Relaxed surfaces of Sc2BiO (P4/nmm)

Miller indices refer to the conventional cell with roughly a = 4.3 Å, c = 8.4 Å. A slab's termination, or an adsorbate's site, needn't be the most stable one. Unless it was free, the lattice is the bulk crystal's, which may come from another functional.

A (001) slab with Bi2Sc4 beyond the crystal's formula (Bi8O6Sc16), relaxed in r2SCAN:
30
Lattice="4.2204 0 0 0 8.4408 0 0 0 28.8056" pbc="T T F"
Bi 3.165 5.271 7.317
Bi 3.165 1.05 7.747
Sc 1.055 3.212 7.652
Sc 1.055 7.329 7.652
O 1.055 3.192 9.667
O 1.055 7.35 9.669
Sc 1.055 1.051 10.345
Sc 3.165 3.205 10.276
Sc 1.055 5.27 10.329
Sc 3.165 7.335 10.271
O 3.165 5.271 10.8
Bi 1.055 3.131 12.79
Bi 1.055 7.414 12.792
Sc 3.165 1.053 13.011
Sc 3.165 5.273 13.007
Sc 1.055 3.167 15.795
Sc 1.055 7.388 15.798
Bi 3.165 1.09 16.016
Bi 3.165 5.247 16.014
O 1.055 7.39 18.006
Sc 1.055 1.015 18.53
Sc 3.165 3.169 18.46
Sc 1.055 5.326 18.535
Sc 3.165 7.391 18.477
O 3.165 1.028 19.139
O 3.165 5.312 19.137
Bi 1.055 3.17 21.059
Sc 3.165 1.008 21.154
Sc 3.165 5.332 21.153
Bi 1.055 7.391 21.489
